Relaxed surfaces of Pb2ZrTiO6 (R3)

Miller indices refer to the conventional cell with roughly a = 5.7 Å, c = 14.2 Å. A slab's termination, or an adsorbate's site, needn't be the most stable one. Unless it was free, the lattice is the bulk crystal's, which may come from another functional.

A (02-21) slab (60 O, 20 Pb, 10 Ti and 10 Zr atoms), relaxed in r2SCAN with the first 32 atoms held:
100
Lattice="10.052 0 0 3.2708 10.9915 0 0 0 27.3193" pbc="T T F"
Ti 3.549 4.926 11.806
Ti 5.184 10.422 11.806
O 0.877 1.18 12.274
O 2.513 6.676 12.274
O 1.725 4.1 12.392
O 3.36 9.596 12.392
O 5.864 1.174 12.481
Pb 7.144 3.856 12.46
O 7.499 6.67 12.481
Pb 8.78 9.352 12.46
Zr 10.269 2.927 13.029
Zr 11.905 8.422 13.029
O 8.344 1.973 13.544
O 9.98 7.469 13.544
O 9.146 4.727 13.643
O 4.153 4.807 13.592
O 10.781 10.223 13.643
O 5.788 10.302 13.592
Pb 3.847 1.846 13.689
Pb 5.483 7.342 13.689
Ti 6.939 0.926 14.252
Ti 8.575 6.422 14.252
O 5.903 2.675 14.72
O 7.539 8.171 14.72
O 5.116 0.1 14.838
O 6.751 5.596 14.838
O 0.838 2.67 14.927
Pb 2.118 5.352 14.906
O 2.473 8.166 14.927
Pb 3.754 10.848 14.906
Zr 5.243 4.422 15.475
Zr 6.879 9.918 15.475
O 2.744 4.929 7.116
O 4.531 10.168 7.216
Pb 6.831 0.953 7.84
Pb 6.445 9.399 7.893
Zr 11.445 5.489 8.345
Zr 13.18 10.911 8.336
O 9.024 1.745 8.372
Pb 4.508 4.332 8.382
O 11.399 10.002 8.367
O 9.899 4.277 8.548
O 10.848 7.389 8.627
O 4.085 2.142 8.846
O 5.788 7.547 8.821
Ti 8.515 3.464 9.465
Ti 10.125 8.867 9.467
O 9.172 10.714 9.581
O 6.805 2.431 9.653
O 2.564 5.088 9.912
O 7.591 5.058 9.868
O 8.484 8.073 9.924
O 4.032 10.698 10.036
Pb 2.125 2.322 10.09
Pb 3.852 7.848 10.117
Zr 5.163 1.416 10.527
Zr 6.924 6.869 10.473
O 3.302 0.493 11.058
O 9.191 3.19 11.113
O 4.944 5.992 11.061
O 10.855 8.845 11.115
O 4.115 3.222 11.289
O 5.719 8.723 11.259
Pb 8.783 0.39 11.524
Pb 10.4 5.891 11.568
O 3.375 3.419 15.827
O 5.006 8.926 15.894
O 7.543 0.813 15.999
O 9.194 6.325 15.98
O 2.469 0.699 16.084
O 4.13 6.167 16.096
Pb 9.02 3.353 16.235
Pb 10.721 8.879 16.272
Ti 2.029 2.444 16.719
Ti 3.644 7.896 16.792
O 11.036 4.293 16.959
O 12.744 9.77 17.119
Pb 7.374 6.824 17.283
O 11.895 7.126 17.322
O 7.657 9.542 17.337
Pb 5.746 1.259 17.365
O 5.95 4.126 17.382
O 10.193 1.802 17.501
Zr 10.524 5.882 18.159
Zr 8.876 0.355 18.303
O 2.708 2.507 18.394
O 4.458 7.732 18.398
O 8.582 4.888 18.452
O 9.246 7.562 18.611
O 10.158 10.459 18.555
O 7.563 2.113 18.711
Ti 7.079 3.893 18.858
Pb 4.038 5.219 18.899
Ti 8.707 9.309 18.877
Pb 5.294 9.893 18.962
O 11.529 5.085 19.603
O 0.036 0.019 19.706
Pb 0.968 2.82 19.708
O 5.96 4.509 20.048
O 7.484 9.592 20.056

A (01-12) slab (36 O, 12 Pb, 6 Ti and 6 Zr atoms), relaxed in r2SCAN with the first 24 atoms held:
60
Lattice="5.7862 0 0 0 11.4678 0 0 0 27.218" pbc="T T F"
O 0.042 0.057 11.573
O 0.042 5.791 11.573
O 2.937 2.798 11.697
O 2.937 8.532 11.697
Pb 3.364 0 11.873
Pb 0.501 2.867 11.894
Pb 3.364 5.734 11.873
Pb 0.501 8.601 11.894
O 1.636 4.248 13.561
O 4.435 4.271 13.569
O 1.636 9.982 13.561
O 4.435 10.005 13.569
O 4.378 1.406 13.651
O 1.568 1.555 13.659
O 4.378 7.139 13.651
O 1.568 7.289 13.659
Zr 0.293 0 13.767
Ti 3.186 2.867 13.767
Zr 0.293 5.734 13.767
Ti 3.186 8.601 13.767
O 2.987 2.924 15.645
O 2.987 8.658 15.645
O 0.096 5.665 15.77
O 0.096 11.399 15.77
Pb 3.699 0.311 7.545
Pb 0.669 3.149 7.61
O 2.926 3.286 7.625
Pb 3.565 5.513 7.631
O 0.031 5.325 7.707
O 0.074 11.246 7.801
Pb 0.026 8.857 7.867
O 3.74 9.719 8.444
O 1.679 6.894 9.369
O 4.661 7.298 9.386
O 1.791 1.237 9.472
O 4.575 1.352 9.457
Ti 0.431 0.112 9.63
Zr 3.198 2.89 9.708
O 1.283 4.045 9.7
O 4.252 4.61 9.691
Ti 0.25 5.659 9.653
Zr 2.959 8.385 9.728
O 1.164 9.744 9.664
Pb 0.264 2.517 16.117
Pb 3.205 5.75 16.105
Pb 0.241 8.934 16.136
Pb 3.274 -0.001 16.204
Ti 0.223 5.715 17.558
O 1.615 1.44 17.696
O 4.521 1.443 17.691
Zr 3.081 2.909 17.68
O 1.532 4.345 17.744
O 4.498 4.399 17.739
O 1.566 7.079 17.695
O 4.524 7.093 17.677
Zr 3.073 8.578 17.684
O 4.504 10.034 17.737
O 1.59 9.996 17.755
Ti 0.224 11.466 18.219
O 0.208 0.034 19.836

A (10-10) slab (42 O, 14 Pb, 7 Ti and 7 Zr atoms), relaxed in r2SCAN with the first 26 atoms held:
70
Lattice="5.7339 0 0 0 14.2368 0 0 0 26.7467" pbc="T T F"
Ti 0 2.604 11.748
Pb 0 6.412 11.748
Zr 0 9.721 11.748
O 2.81 13.006 11.747
Pb 0 13.566 11.748
O 2.936 5.96 11.848
O 4.353 1.214 12.466
O 1.463 8.26 12.526
O 1.312 1.214 12.585
O 4.328 8.26 12.626
Zr 2.867 0.23 13.403
O 5.676 3.515 13.402
Pb 2.867 4.075 13.403
Ti 2.867 7.349 13.403
Pb 2.867 11.157 13.403
O 0.069 10.706 13.504
O 1.486 5.96 14.121
O 4.179 5.96 14.24
O 4.33 13.006 14.181
O 1.461 13.006 14.281
Pb 0 1.666 15.058
Zr 0 4.976 15.058
O 2.81 8.26 15.058
Pb 0 8.82 15.058
Ti 0 12.095 15.058
O 2.936 1.214 15.159
O 0.344 1.324 7.223
O 5.562 8.327 7.386
Pb 0.585 3.448 7.566
Pb 5.459 10.462 8.067
Zr 0.14 0.008 8.638
O 2.494 3.43 8.592
Ti 5.65 7.137 8.699
O 3.33 10.647 8.651
O 4.268 6.002 9.002
O 1.633 13.057 9.078
O 1.381 6.116 9.151
O 4.345 13.108 9.276
Zr 2.851 4.966 9.993
Ti 2.941 12.064 9.984
O 5.561 8.305 10.118
Pb 2.849 8.91 10.088
O 0.147 1.232 10.158
Pb 2.859 1.748 10.2
O 1.385 10.688 10.617
O 4.33 3.51 10.842
O 1.493 3.527 11.099
O 4.09 10.686 11.106
O 1.418 3.499 15.712
O 4.364 10.683 15.676
O 4.307 3.585 15.939
O 1.316 10.765 15.926
Pb 2.949 6.522 16.601
O 5.609 13.098 16.747
Pb 2.764 13.716 16.654
Ti 2.826 2.806 16.839
O 0.151 5.947 16.893
Zr 2.898 9.911 16.869
O 1.433 1.357 17.514
O 4.347 8.326 17.538
O 1.589 8.347 17.621
O 4.043 1.385 17.658
Zr 5.602 0.328 18.143
O 2.522 3.991 18.141
Ti 0.114 7.411 18.085
O 3.296 11.157 18.304
Pb 0.364 4.32 18.711
Pb 5.43 11.324 18.823
O 0.237 6.422 19.534
O 5.485 13.35 19.631
